Relaxed structures: F-43m GaAs(110) on Pnma CsPbBr3(010)

6 cells of GaAs(110) on 2 of CsPbBr3(010), with [1-10] along [001]; the film is strained by −0.5% and −0.6% in the plane and +0.4% along its normal. The learned potential PET-MAD placed the film on the substrate, for up to three pairs of terminations. DFT then relaxed up to 6 Å on each side of the interface, with the rest of the substrate held and the rest of the film rigid, and the same atoms of each slab alone.

The interface (72 As, 48 Br, 16 Cs, 72 Ga and 16 Pb atoms), relaxed in r2SCAN+rVV10:
224
Lattice="7.9385 0 0 0 16.858 0 0 0 60.48" pbc="T T F"
Br 0.334 0.029 7.364
Br 3.622 4.257 7.369
Br 0.334 8.458 7.364
Br 3.622 12.686 7.369
Cs 7.91 3.66 7.651
Cs 4.011 7.874 7.652
Cs 7.91 12.089 7.651
Cs 4.011 16.303 7.652
Br 5.485 1.664 9.971
Br 6.424 5.88 9.973
Br 5.485 10.093 9.971
Br 6.424 14.309 9.973
Pb 3.96 4.213 10.292
Pb 0.011 8.424 10.288
Pb 3.96 12.642 10.292
Pb 0.011 16.853 10.288
Br 1.503 2.573 10.761
Br 2.468 6.785 10.761
Br 1.503 11.002 10.761
Br 2.468 15.214 10.761
Cs 3.791 0.582 13.323
Br 4.482 4.184 13.323
Cs 0.179 4.796 13.323
Br 7.426 8.398 13.323
Cs 3.791 9.011 13.323
Br 4.482 12.613 13.323
Cs 0.179 13.225 13.323
Br 7.426 16.827 13.323
Br 1.507 2.561 15.854
Br 2.463 6.776 15.854
Br 1.507 10.99 15.854
Br 2.463 15.204 15.854
Pb 0 0 16.262
Pb 3.969 4.215 16.262
Pb 0 8.429 16.262
Pb 3.969 12.643 16.262
Br 5.476 1.653 16.67
Br 6.432 5.868 16.67
Br 5.476 10.083 16.67
Br 6.432 14.297 16.67
Br 0.513 0.031 19.201
Cs 7.76 3.633 19.201
Br 3.457 4.245 19.201
Cs 4.148 7.847 19.201
Br 0.513 8.46 19.201
Cs 7.76 12.062 19.201
Br 3.457 12.674 19.201
Cs 4.148 16.276 19.201
Br 5.476 1.653 21.732
Br 6.432 5.868 21.732
Br 5.476 10.083 21.732
Br 6.432 14.297 21.732
Pb 0 0 22.141
Pb 3.969 4.215 22.141
Pb 0 8.429 22.141
Pb 3.969 12.643 22.141
Br 1.507 2.561 22.549
Br 2.463 6.776 22.549
Br 1.507 10.99 22.549
Br 2.463 15.204 22.549
Cs 3.805 9.156 24.851
Br 4.351 12.978 25.118
Cs 0.229 13.172 25.116
Br 7.535 16.802 25.103
Br 4.031 3.518 25.204
Br 7.334 9.601 25.158
Cs 7.74 3.727 25.288
Cs 3.83 16.774 25.488
Br 1.844 6.583 26.337
Br 5.959 6.51 26.454
Br 1.957 10.825 27.526
Pb 7.904 8.302 27.624
Pb 3.831 5.021 27.879
Pb 4.506 11.848 28.166
Pb 7.749 0.073 28.387
Br 5.91 3.01 28.621
Br 1.583 3.12 28.62
Br 1.746 14.778 28.673
Br 5.657 14.945 28.788
Br 5.172 9.136 28.856
As 7.606 6.481 30.512
As 7.572 12.094 30.54
As 3.661 0.746 30.595
As 3.633 6.486 30.67
As 3.669 12.323 30.811
Ga 1.552 13.517 30.937
As 7.66 0.947 31.008
Ga 1.8 2.202 31.01
Ga 5.559 2.16 31.005
Ga 5.635 7.811 31.057
Ga 5.744 13.571 31.1
Ga 1.622 7.686 31.223
Ga 7.625 5.259 32.692
Ga 7.607 10.937 32.695
As 1.674 3.841 32.8
As 5.635 3.84 32.774
Ga 3.648 5.244 32.785
As 1.654 9.486 32.813
As 5.666 9.451 32.829
Ga 3.682 10.842 32.761
As 1.7 15.039 32.84
Ga 3.648 16.523 32.754
As 5.641 15.116 32.924
Ga 7.667 16.417 32.956
As 3.657 1.017 34.807
Ga 1.686 2.445 34.818
Ga 5.637 2.445 34.806
As 3.663 6.639 34.805
As 7.632 6.612 34.773
Ga 1.669 8.047 34.826
Ga 5.657 8.044 34.83
As 3.662 12.221 34.803
As 7.634 12.231 34.797
Ga 1.684 13.639 34.831
Ga 5.645 13.635 34.85
As 7.636 1.048 34.865
As 1.678 3.828 36.822
As 5.647 3.828 36.822
Ga 3.662 5.24 36.822
Ga 7.631 5.24 36.822
As 1.678 9.447 36.822
As 5.647 9.447 36.822
Ga 3.662 10.86 36.822
Ga 7.631 10.86 36.822
As 1.678 15.066 36.822
As 5.647 15.066 36.822
Ga 3.662 16.479 36.822
Ga 7.631 16.479 36.822
As 3.663 1.018 38.829
As 7.632 1.018 38.829
Ga 1.678 2.431 38.829
Ga 5.647 2.431 38.829
As 3.663 6.637 38.829
As 7.632 6.637 38.829
Ga 1.678 8.05 38.829
Ga 5.647 8.05 38.829
As 3.663 12.257 38.829
As 7.632 12.257 38.829
Ga 1.678 13.669 38.829
Ga 5.647 13.669 38.829
As 1.678 3.828 40.835
As 5.647 3.828 40.835
Ga 3.662 5.24 40.835
Ga 7.631 5.24 40.835
As 1.678 9.447 40.835
As 5.647 9.447 40.835
Ga 3.662 10.86 40.835
Ga 7.631 10.86 40.835
As 1.678 15.066 40.835
As 5.647 15.066 40.835
Ga 3.662 16.479 40.835
Ga 7.631 16.479 40.835
As 3.663 1.018 42.841
As 7.632 1.018 42.841
Ga 1.678 2.431 42.841
Ga 5.647 2.431 42.841
As 3.663 6.637 42.841
As 7.632 6.637 42.841
Ga 1.678 8.05 42.841
Ga 5.647 8.05 42.841
As 3.663 12.257 42.841
As 7.632 12.257 42.841
Ga 1.678 13.669 42.841
Ga 5.647 13.669 42.841
As 1.678 3.828 44.847
As 5.647 3.828 44.847
Ga 3.662 5.24 44.847
Ga 7.631 5.24 44.847
As 1.678 9.447 44.847
As 5.647 9.447 44.847
Ga 3.662 10.86 44.847
Ga 7.631 10.86 44.847
As 1.678 15.066 44.847
As 5.647 15.066 44.847
Ga 3.662 16.479 44.847
Ga 7.631 16.479 44.847
As 3.663 1.018 46.853
As 7.632 1.018 46.853
Ga 1.678 2.431 46.853
Ga 5.647 2.431 46.853
As 3.663 6.637 46.853
As 7.632 6.637 46.853
Ga 1.678 8.05 46.853
Ga 5.647 8.05 46.853
As 3.663 12.257 46.853
As 7.632 12.257 46.853
Ga 1.678 13.669 46.853
Ga 5.647 13.669 46.853
Ga 3.664 5.223 48.84
Ga 7.634 5.223 48.84
Ga 3.664 10.843 48.84
Ga 7.634 10.843 48.84
Ga 3.664 16.462 48.84
Ga 7.634 16.462 48.84
As 1.68 3.801 48.875
As 5.649 3.801 48.875
As 1.68 9.42 48.875
As 5.649 9.42 48.875
As 1.68 15.04 48.875
As 5.649 15.04 48.875
As 3.667 1.026 50.842
As 7.636 1.026 50.842
As 3.667 6.645 50.842
As 7.636 6.645 50.842
As 3.667 12.264 50.842
As 7.636 12.264 50.842
Ga 1.683 2.444 50.951
Ga 5.652 2.444 50.951
Ga 1.683 8.064 50.951
Ga 5.652 8.064 50.951
Ga 1.683 13.683 50.951
Ga 5.652 13.683 50.951
Ga 3.659 4.833 52.437
Ga 7.628 4.833 52.437
Ga 3.659 10.452 52.437
Ga 7.628 10.452 52.437
Ga 3.659 16.072 52.437
Ga 7.628 16.072 52.437
As 1.675 3.64 53.114
As 5.644 3.64 53.114
As 1.675 9.26 53.114
As 5.644 9.26 53.114
As 1.675 14.879 53.114
As 5.644 14.879 53.114

The strained slab of F-43m GaAs(110) alone (72 As and 72 Ga atoms), relaxed in r2SCAN+rVV10:
144
Lattice="7.9385 0 0 0 16.858 0 0 0 35.84" pbc="T T F"
As 3.663 0.83 6.645
As 7.632 0.831 6.645
As 3.664 6.449 6.647
As 7.631 6.451 6.648
As 3.663 12.07 6.647
As 7.633 12.072 6.648
Ga 1.679 2.025 7.317
Ga 5.646 2.025 7.316
Ga 1.679 7.644 7.322
Ga 5.647 7.647 7.317
Ga 1.68 13.268 7.317
Ga 5.647 13.267 7.32
Ga 3.668 5.257 8.81
Ga 7.638 5.258 8.81
Ga 3.669 10.878 8.81
Ga 7.638 10.878 8.811
Ga 3.668 16.5 8.809
Ga 7.638 16.499 8.81
As 1.681 3.836 8.912
As 5.653 3.836 8.911
As 1.683 9.458 8.914
As 5.653 9.457 8.914
As 1.683 15.079 8.914
As 5.651 15.079 8.914
As 3.669 1.001 10.882
As 7.639 0.999 10.883
Ga 1.685 2.423 10.916
Ga 5.655 2.423 10.916
As 3.67 6.617 10.882
As 7.639 6.619 10.883
Ga 1.686 8.041 10.916
Ga 5.655 8.041 10.917
As 3.669 12.239 10.883
As 7.639 12.24 10.883
Ga 1.686 13.662 10.916
Ga 5.654 13.662 10.916
As 1.686 3.832 12.903
As 5.655 3.832 12.903
Ga 3.67 5.245 12.903
Ga 7.64 5.245 12.903
As 1.686 9.451 12.903
As 5.655 9.451 12.903
Ga 3.67 10.864 12.903
Ga 7.64 10.864 12.903
As 1.686 15.07 12.903
As 5.655 15.07 12.903
Ga 3.67 16.483 12.903
Ga 7.64 16.483 12.903
As 3.671 1.022 14.91
As 7.64 1.022 14.91
Ga 1.686 2.435 14.91
Ga 5.655 2.435 14.91
As 3.671 6.641 14.91
As 7.64 6.641 14.91
Ga 1.686 8.054 14.91
Ga 5.655 8.054 14.91
As 3.671 12.261 14.91
As 7.64 12.261 14.91
Ga 1.686 13.674 14.91
Ga 5.655 13.674 14.91
As 1.686 3.832 16.916
As 5.655 3.832 16.916
Ga 3.67 5.245 16.916
Ga 7.64 5.245 16.916
As 1.686 9.451 16.916
As 5.655 9.451 16.916
Ga 3.67 10.864 16.916
Ga 7.64 10.864 16.916
As 1.686 15.07 16.916
As 5.655 15.07 16.916
Ga 3.67 16.483 16.916
Ga 7.64 16.483 16.916
As 3.671 1.022 18.922
As 7.64 1.022 18.922
Ga 1.686 2.435 18.922
Ga 5.655 2.435 18.922
As 3.671 6.641 18.922
As 7.64 6.641 18.922
Ga 1.686 8.054 18.922
Ga 5.655 8.054 18.922
As 3.671 12.261 18.922
As 7.64 12.261 18.922
Ga 1.686 13.674 18.922
Ga 5.655 13.674 18.922
As 1.686 3.832 20.928
As 5.655 3.832 20.928
Ga 3.67 5.245 20.928
Ga 7.64 5.245 20.928
As 1.686 9.451 20.928
As 5.655 9.451 20.928
Ga 3.67 10.864 20.928
Ga 7.64 10.864 20.928
As 1.686 15.07 20.928
As 5.655 15.07 20.928
Ga 3.67 16.483 20.928
Ga 7.64 16.483 20.928
As 3.671 1.022 22.934
As 7.64 1.022 22.934
Ga 1.686 2.435 22.934
Ga 5.655 2.435 22.934
As 3.671 6.641 22.934
As 7.64 6.641 22.934
Ga 1.686 8.054 22.934
Ga 5.655 8.054 22.934
As 3.671 12.261 22.934
As 7.64 12.261 22.934
Ga 1.686 13.674 22.934
Ga 5.655 13.674 22.934
Ga 3.673 5.228 24.921
Ga 7.642 5.228 24.921
Ga 3.673 10.847 24.921
Ga 7.642 10.847 24.921
Ga 3.673 16.466 24.921
Ga 7.642 16.466 24.921
As 1.688 3.805 24.956
As 5.657 3.805 24.956
As 1.688 9.425 24.956
As 5.657 9.425 24.956
As 1.688 15.044 24.956
As 5.657 15.044 24.956
As 3.675 1.03 26.923
As 7.644 1.03 26.923
As 3.675 6.649 26.923
As 7.644 6.649 26.923
As 3.675 12.268 26.923
As 7.644 12.268 26.923
Ga 1.691 2.449 27.032
Ga 5.66 2.449 27.032
Ga 1.691 8.068 27.032
Ga 5.66 8.068 27.032
Ga 1.691 13.687 27.032
Ga 5.66 13.687 27.032
Ga 3.667 4.837 28.518
Ga 7.636 4.837 28.518
Ga 3.667 10.457 28.518
Ga 7.636 10.457 28.518
Ga 3.667 16.076 28.518
Ga 7.636 16.076 28.518
As 1.683 3.645 29.195
As 5.653 3.645 29.195
As 1.683 9.264 29.195
As 5.653 9.264 29.195
As 1.683 14.883 29.195
As 5.653 14.883 29.195

The interface (72 As, 48 Br, 16 Cs, 72 Ga and 16 Pb atoms), relaxed in r2SCAN+rVV10:
224
Lattice="7.9385 0 0 0 16.858 0 0 0 60.48" pbc="T T F"
Br 1.505 2.503 7.238
Br 2.477 6.724 7.238
Br 1.505 10.932 7.238
Br 2.477 15.153 7.238
Pb 3.928 4.142 7.46
Pb 0.044 8.354 7.46
Pb 3.928 12.571 7.46
Pb 0.044 16.783 7.46
Br 5.606 1.722 8.019
Br 6.309 5.936 8.026
Br 5.606 10.151 8.019
Br 6.309 14.365 8.026
Br 0.515 0.004 10.286
Cs 7.768 3.653 10.337
Br 3.457 4.221 10.29
Cs 4.153 7.87 10.336
Br 0.515 8.433 10.286
Cs 7.768 12.082 10.337
Br 3.457 12.65 10.29
Cs 4.153 16.299 10.336
Br 5.476 1.653 12.883
Br 6.432 5.868 12.883
Br 5.476 10.083 12.883
Br 6.432 14.297 12.883
Pb 0 0 13.291
Pb 3.969 4.215 13.291
Pb 0 8.429 13.291
Pb 3.969 12.643 13.291
Br 1.507 2.561 13.699
Br 2.463 6.776 13.699
Br 1.507 10.99 13.699
Br 2.463 15.204 13.699
Cs 3.791 0.582 16.23
Br 4.482 4.184 16.23
Cs 0.179 4.796 16.23
Br 7.426 8.398 16.23
Cs 3.791 9.011 16.23
Br 4.482 12.613 16.23
Cs 0.179 13.225 16.23
Br 7.426 16.827 16.23
Br 1.507 2.561 18.761
Br 2.463 6.776 18.761
Br 1.507 10.99 18.761
Br 2.463 15.204 18.761
Pb 0 0 19.17
Pb 3.969 4.215 19.17
Pb 0 8.429 19.17
Pb 3.969 12.643 19.17
Br 5.476 1.653 19.578
Br 6.432 5.868 19.578
Br 5.476 10.083 19.578
Br 6.432 14.297 19.578
Br 0.513 0.031 22.109
Cs 7.76 3.633 22.109
Br 3.457 4.245 22.109
Cs 4.148 7.847 22.109
Br 0.513 8.46 22.109
Cs 7.76 12.062 22.109
Br 3.457 12.674 22.109
Cs 4.148 16.276 22.109
Br 6.331 14.382 24.467
Br 5.407 1.674 24.665
Br 6.433 5.82 24.802
Br 5.66 10.118 24.867
Pb 0.089 8.325 25.043
Pb 3.986 12.711 25.023
Br 2.271 15.051 25.01
Pb 7.874 0.01 25.122
Br 1.682 10.788 25.234
Pb 3.913 4.143 25.325
Br 1.427 2.594 25.465
Br 2.513 6.81 25.846
Cs 7.833 12.844 27.459
Cs 3.911 0.044 27.61
Br 4.1 13.23 27.873
Br 7.673 16.355 27.916
Cs 0.012 4.676 28.008
Cs 3.813 9.521 28.048
Br 4.231 3.687 28.223
Br 7.85 9.177 28.657
As 1.953 1.101 30.666
As 5.89 1.081 30.69
As 1.947 6.673 30.663
As 5.907 6.661 30.665
As 1.935 12.289 30.695
As 5.94 12.271 30.721
Ga 7.889 8.053 30.974
Ga 3.93 2.376 31.25
Ga 3.941 13.486 31.289
Ga 7.887 2.236 31.358
Ga 3.932 7.812 31.378
Ga 7.903 13.489 31.402
Ga 1.94 5.503 32.82
Ga 5.908 5.499 32.823
Ga 1.913 11.069 32.843
Ga 1.958 16.738 32.815
Ga 5.902 16.733 32.832
As 3.923 4.089 32.936
As 7.894 4.071 32.918
As 7.903 9.619 32.868
As 3.932 9.672 32.919
Ga 5.955 11.066 32.864
As 3.929 15.294 32.899
As 7.901 15.322 32.942
As 1.947 1.221 34.888
As 5.909 1.223 34.895
Ga 3.926 2.647 34.919
Ga 7.898 2.64 34.926
As 1.938 6.84 34.893
As 5.918 6.841 34.893
Ga 3.927 8.251 34.932
Ga 7.899 8.262 34.906
As 1.944 12.452 34.888
As 5.913 12.458 34.896
Ga 3.925 13.878 34.919
Ga 7.901 13.876 34.934
As 3.928 4.046 36.912
As 7.897 4.046 36.912
Ga 1.942 5.459 36.912
Ga 5.912 5.459 36.912
As 3.928 9.665 36.912
As 7.897 9.665 36.912
Ga 1.942 11.078 36.912
Ga 5.912 11.078 36.912
As 3.928 15.285 36.912
As 7.897 15.285 36.912
Ga 1.942 16.698 36.912
Ga 5.912 16.698 36.912
As 1.943 1.236 38.918
As 5.912 1.236 38.918
Ga 3.927 2.649 38.918
Ga 7.896 2.649 38.918
As 1.943 6.856 38.918
As 5.912 6.856 38.918
Ga 3.927 8.269 38.918
Ga 7.896 8.269 38.918
As 1.943 12.475 38.918
As 5.912 12.475 38.918
Ga 3.927 13.888 38.918
Ga 7.896 13.888 38.918
As 3.928 4.046 40.924
As 7.897 4.046 40.924
Ga 1.942 5.459 40.924
Ga 5.912 5.459 40.924
As 3.928 9.665 40.924
As 7.897 9.665 40.924
Ga 1.942 11.078 40.924
Ga 5.912 11.078 40.924
As 3.928 15.285 40.924
As 7.897 15.285 40.924
Ga 1.942 16.698 40.924
Ga 5.912 16.698 40.924
As 1.943 1.236 42.93
As 5.912 1.236 42.93
Ga 3.927 2.649 42.93
Ga 7.896 2.649 42.93
As 1.943 6.856 42.93
As 5.912 6.856 42.93
Ga 3.927 8.269 42.93
Ga 7.896 8.269 42.93
As 1.943 12.475 42.93
As 5.912 12.475 42.93
Ga 3.927 13.888 42.93
Ga 7.896 13.888 42.93
As 3.928 4.046 44.937
As 7.897 4.046 44.937
Ga 1.942 5.459 44.937
Ga 5.912 5.459 44.937
As 3.928 9.665 44.937
As 7.897 9.665 44.937
Ga 1.942 11.078 44.937
Ga 5.912 11.078 44.937
As 3.928 15.285 44.937
As 7.897 15.285 44.937
Ga 1.942 16.698 44.937
Ga 5.912 16.698 44.937
As 1.943 1.236 46.943
As 5.912 1.236 46.943
Ga 3.927 2.649 46.943
Ga 7.896 2.649 46.943
As 1.943 6.856 46.943
As 5.912 6.856 46.943
Ga 3.927 8.269 46.943
Ga 7.896 8.269 46.943
As 1.943 12.475 46.943
As 5.912 12.475 46.943
Ga 3.927 13.888 46.943
Ga 7.896 13.888 46.943
Ga 1.945 5.442 48.929
Ga 5.914 5.442 48.929
Ga 1.945 11.061 48.929
Ga 5.914 11.061 48.929
Ga 1.945 16.681 48.929
Ga 5.914 16.681 48.929
As 3.929 4.02 48.965
As 7.899 4.02 48.965
As 3.929 9.639 48.965
As 7.899 9.639 48.965
As 3.929 15.258 48.965
As 7.899 15.258 48.965
As 1.947 1.244 50.931
As 5.916 1.244 50.931
As 1.947 6.863 50.931
As 5.916 6.863 50.931
As 1.947 12.483 50.931
As 5.916 12.483 50.931
Ga 3.932 2.663 51.04
Ga 7.902 2.663 51.04
Ga 3.932 8.282 51.04
Ga 7.902 8.282 51.04
Ga 3.932 13.902 51.04
Ga 7.902 13.902 51.04
Ga 1.939 5.052 52.527
Ga 5.908 5.052 52.527
Ga 1.939 10.671 52.527
Ga 5.908 10.671 52.527
Ga 1.939 16.29 52.527
Ga 5.908 16.29 52.527
As 3.925 3.859 53.204
As 7.894 3.859 53.204
As 3.925 9.478 53.204
As 7.894 9.478 53.204
As 3.925 15.098 53.204
As 7.894 15.098 53.204
